Relaxed point defects in CoNi3Si4 (P21/m)

Each is one defect in a periodic cell, named by the atoms that it adds and removes. Nearby atoms may have rearranged, and its site needn't be the most stable one. Unless it was free, the lattice is the bulk crystal's, which may come from another functional.

As in place of one Co atom (AsCo11Ni36Si48), relaxed in r2SCAN:
96
Lattice="10.2467 0 -0.0023 -5.1233 -9.777 0.0011 0.0299 0 -11.3038" pbc="T T T"
Si 4.25 -7.128 -10.989
Si 9.373 -1.019 -10.99
Si -0.845 -4.084 -10.879
Si 4.279 -4.063 -10.88
Si -0.858 -7.339 -10.846
Si 4.266 -0.809 -10.848
Ni -2.572 -8.962 -10.234
Ni 2.602 -8.962 -10.195
Ni -2.478 -5.667 -10.231
Ni 2.604 -5.706 -10.237
Ni 2.645 -2.481 -10.232
Ni 7.727 -2.442 -10.238
As 5.082 -8.962 -9.745
Co 0.051 -5.697 -9.556
Co 5.174 -2.451 -9.557
Co 0.04 -8.962 -9.543
Co 5.2 -5.642 -9.549
Co 0.077 -2.506 -9.548
Si 1.601 -7.334 -8.954
Si 6.724 -0.814 -8.955
Si -3.447 -7.191 -8.885
Si 1.626 -4.096 -8.936
Si 6.75 -4.051 -8.937
Si 1.676 -0.957 -8.886
Si -1.661 -8.962 -8.093
Si 3.526 -5.696 -8.082
Si 8.649 -2.452 -8.083
Si -1.578 -5.675 -8.024
Si 3.545 -2.472 -8.026
Si 3.45 -8.962 -7.908
Ni -0.032 -7.359 -7.396
Ni -0.014 -4.066 -7.38
Ni 5.11 -4.082 -7.381
Ni 5.091 -0.789 -7.397
Ni 5.108 -7.258 -7.334
Ni -0.016 -0.89 -7.333
Ni -2.605 -7.34 -6.73
Ni 2.557 -7.274 -6.721
Ni 2.546 -4.107 -6.73
Ni 7.669 -4.041 -6.731
Ni 7.681 -0.874 -6.722
Ni 2.519 -0.807 -6.731
Si -4.214 -8.962 -6.085
Si 0.96 -8.962 -6.097
Si 0.917 -5.714 -6.095
Si 6.04 -2.434 -6.096
Si 6.078 -5.666 -6.044
Si 0.955 -2.481 -6.043
Si -0.918 -7.342 -5.217
Si 4.222 -7.31 -5.166
Si -0.908 -4.078 -5.2
Si 4.215 -4.069 -5.202
Si 4.205 -0.806 -5.218
Si 9.346 -0.838 -5.167
Ni -2.523 -8.962 -4.565
Ni 2.618 -8.962 -4.564
Ni 2.597 -5.705 -4.562
Ni 2.628 -2.462 -4.551
Ni 7.72 -2.443 -4.563
Ni -2.496 -5.686 -4.55
Ni 0.044 -8.962 -3.917
Ni 5.181 -8.962 -3.899
Ni 0.047 -5.719 -3.913
Ni 5.18 -5.67 -3.895
Ni 0.057 -2.477 -3.893
Ni 5.171 -2.428 -3.914
Si -3.47 -7.307 -3.254
Si 1.629 -7.348 -3.25
Si 1.653 -0.84 -3.255
Si 6.753 -0.8 -3.251
Si 1.638 -4.084 -3.236
Si 6.761 -4.064 -3.237
Si -1.603 -8.962 -2.355
Si 3.505 -5.688 -2.378
Si 8.628 -2.46 -2.379
Si 3.574 -8.962 -2.336
Si -1.551 -5.691 -2.335
Si 3.572 -2.456 -2.337
Co 5.1 -7.237 -1.786
Co 5.098 -4.099 -1.751
Co -0.023 -0.911 -1.785
Co -0.03 -7.374 -1.74
Co -0.025 -4.048 -1.75
Co 5.094 -0.774 -1.741
Ni -2.578 -7.297 -1.066
Ni 2.507 -7.346 -1.09
Ni 2.534 -4.083 -1.069
Ni 7.658 -4.064 -1.07
Ni 2.545 -0.85 -1.067
Ni 7.631 -0.801 -1.091
Si -4.143 -8.962 -0.781
Si 0.859 -5.711 -0.459
Si 5.982 -2.436 -0.46
Si 0.868 -8.962 -0.404
Si 6.049 -5.662 -0.43
Si 0.926 -2.486 -0.429

As in place of one Ni atom (AsCo12Ni35Si48), relaxed in r2SCAN:
96
Lattice="10.2467 0 -0.0023 -5.1233 -9.777 0.0011 0.0299 0 -11.3038" pbc="T T T"
Si 4.268 -7.342 -10.857
Si -0.853 -4.072 -10.862
Si 4.27 -4.076 -10.863
Si 9.391 -0.805 -10.859
Si -0.84 -7.31 -10.845
Si 4.284 -0.837 -10.846
Ni -2.508 -5.684 -10.26
Ni 2.616 -2.464 -10.261
Ni -2.492 -8.962 -10.245
Ni 2.614 -8.962 -10.242
Ni 2.63 -5.718 -10.224
Ni 7.754 -2.43 -10.225
Co 0.046 -8.962 -9.566
Co 0.069 -5.689 -9.551
Co 5.166 -5.705 -9.569
Co 5.192 -2.458 -9.552
Co 0.043 -2.443 -9.568
Co 5.189 -8.962 -9.545
Si -3.507 -7.315 -8.989
Si 1.606 -7.345 -8.956
Si 1.611 -4.07 -8.971
Si 6.734 -4.078 -8.973
Si 1.617 -0.833 -8.99
Si 6.729 -0.803 -8.957
Si -1.628 -8.962 -8.076
Si 3.525 -8.962 -8.069
Si -1.607 -5.67 -8.107
Si 3.5 -5.715 -8.063
Si 3.516 -2.478 -8.108
Si 8.624 -2.432 -8.065
Ni -0.038 -7.331 -7.408
Ni 5.112 -7.292 -7.409
Ni -0.019 -4.05 -7.406
Ni 5.104 -4.097 -7.407
Ni -0.011 -0.855 -7.408
Ni 5.085 -0.816 -7.409
Ni -2.572 -7.267 -6.8
Ni 2.546 -4.072 -6.759
Ni 7.67 -4.075 -6.76
Ni 2.551 -0.881 -6.801
Ni 2.535 -7.363 -6.738
Ni 7.658 -0.785 -6.739
Si -4.227 -8.962 -6.208
Si 0.891 -8.962 -6.076
Si 0.968 -5.68 -6.129
Si 6.073 -5.7 -6.087
Si 6.091 -2.467 -6.13
Si 0.95 -2.447 -6.086
Si -0.855 -7.209 -5.27
Si 4.269 -0.939 -5.271
Si 4.212 -7.335 -5.215
Si -0.905 -4.055 -5.234
Si 4.219 -4.093 -5.235
Si 9.335 -0.812 -5.216
Ni 2.589 -8.962 -4.573
Ni 2.608 -5.715 -4.57
Ni -2.498 -5.64 -4.575
Ni 2.626 -2.507 -4.576
Ni 7.731 -2.433 -4.571
As -2.589 -8.962 -4.369
Ni -0.018 -8.962 -3.909
Ni 5.156 -8.962 -3.938
Ni 0.064 -5.664 -3.914
Ni 5.156 -5.692 -3.915
Ni 0.033 -2.455 -3.914
Ni 5.187 -2.483 -3.915
Si 1.625 -7.329 -3.256
Si 6.749 -0.818 -3.257
Si 1.65 -4.097 -3.23
Si 6.774 -4.051 -3.232
Si -3.506 -7.147 -3.14
Si 1.617 -1.001 -3.141
Si 3.502 -8.962 -2.383
Si -1.598 -5.673 -2.367
Si 3.525 -2.474 -2.368
Si 3.56 -5.707 -2.325
Si 8.684 -2.44 -2.326
Si -1.376 -8.962 -2.004
Co 5.077 -7.386 -1.735
Co -0.013 -7.228 -1.748
Co -0.022 -4.122 -1.743
Co 5.102 -4.026 -1.744
Co 5.11 -0.919 -1.749
Co -0.046 -0.762 -1.734
Ni 2.527 -7.345 -1.077
Ni 2.532 -4.081 -1.065
Ni 7.656 -4.066 -1.066
Ni 7.65 -0.803 -1.078
Ni -2.592 -7.298 -1.037
Ni 2.531 -0.849 -1.038
Si 0.872 -8.962 -0.469
Si 5.974 -5.696 -0.456
Si 0.85 -2.451 -0.455
Si -4.238 -8.962 -0.41
Si 0.906 -5.685 -0.4
Si 6.029 -2.463 -0.401

As in place of one Si atom (AsCo12Ni36Si47), relaxed in r2SCAN:
96
Lattice="10.2467 0 -0.0023 -5.1233 -9.777 0.0011 0.0299 0 -11.3038" pbc="T T T"
Si -0.84 -7.321 -10.878
Si 4.276 -7.325 -10.861
Si -0.855 -4.081 -10.881
Si 4.268 -4.066 -10.882
Si 4.284 -0.826 -10.879
Si 9.399 -0.822 -10.862
Ni -2.513 -8.962 -10.249
Ni 2.62 -8.962 -10.235
Ni -2.505 -5.709 -10.238
Ni 2.622 -5.701 -10.239
Ni 2.619 -2.438 -10.239
Ni 7.745 -2.447 -10.24
Co 0.067 -8.962 -9.574
Co 5.174 -8.962 -9.554
Co 0.054 -5.688 -9.556
Co 5.167 -5.672 -9.562
Co 0.044 -2.475 -9.561
Co 5.177 -2.46 -9.557
Si -3.561 -7.307 -8.992
Si 1.611 -7.322 -8.971
Si 1.616 -4.075 -8.958
Si 6.739 -4.073 -8.96
Si 1.563 -0.841 -8.993
Si 6.734 -0.825 -8.972
As -1.592 -8.962 -8.058
Si 3.507 -8.962 -8.072
Si -1.618 -5.682 -8.07
Si 3.513 -5.702 -8.068
Si 3.506 -2.466 -8.072
Si 8.636 -2.446 -8.069
Ni -0.001 -7.294 -7.382
Ni 5.102 -7.337 -7.39
Ni -0.018 -4.072 -7.388
Ni 5.106 -4.075 -7.389
Ni 5.122 -0.853 -7.383
Ni -0.022 -0.81 -7.389
Ni -2.592 -7.306 -6.729
Ni 2.55 -7.335 -6.746
Ni 2.544 -4.084 -6.739
Ni 7.668 -4.064 -6.74
Ni 2.531 -0.842 -6.73
Ni 7.674 -0.813 -6.747
Si -4.192 -8.962 -6.076
Si 0.947 -8.962 -6.089
Si 0.944 -5.694 -6.082
Si 6.065 -5.703 -6.093
Si 6.068 -2.453 -6.083
Si 0.941 -2.444 -6.092
Si -0.911 -7.328 -5.198
Si 4.212 -7.331 -5.205
Si -0.911 -4.072 -5.205
Si 4.212 -4.076 -5.206
Si 4.213 -0.82 -5.2
Si 9.336 -0.816 -5.206
Ni -2.515 -8.962 -4.556
Ni 2.612 -8.962 -4.557
Ni -2.514 -5.7 -4.557
Ni 2.612 -5.706 -4.557
Ni 2.609 -2.448 -4.558
Ni 7.735 -2.441 -4.558
Ni 0.052 -8.962 -3.909
Ni 5.172 -8.962 -3.908
Ni 0.052 -5.702 -3.91
Ni 5.175 -5.703 -3.912
Ni 0.051 -2.444 -3.911
Ni 5.176 -2.446 -3.911
Si -3.482 -7.333 -3.233
Si 1.643 -7.333 -3.234
Si 1.643 -4.075 -3.237
Si 6.766 -4.073 -3.238
Si 1.642 -0.815 -3.234
Si 6.767 -0.815 -3.235
Si -1.573 -8.962 -2.339
Si 3.543 -8.962 -2.339
Si -1.582 -5.705 -2.344
Si 3.552 -5.704 -2.337
Si 3.541 -2.442 -2.345
Si 8.675 -2.443 -2.339
Co -0.024 -4.083 -1.754
Co 5.099 -4.065 -1.755
Co -0.021 -7.324 -1.749
Co 5.101 -7.34 -1.746
Co -0.023 -0.808 -1.745
Co 5.102 -0.823 -1.75
Ni -2.59 -7.334 -1.068
Ni 2.535 -7.333 -1.068
Ni 2.53 -4.072 -1.073
Ni 7.654 -4.076 -1.074
Ni 2.533 -0.814 -1.069
Ni 7.658 -0.815 -1.069
Si 0.883 -8.962 -0.454
Si 5.999 -5.7 -0.45
Si -4.249 -8.962 -0.436
Si 0.885 -5.7 -0.441
Si 0.875 -2.448 -0.449
Si 6.009 -2.447 -0.442
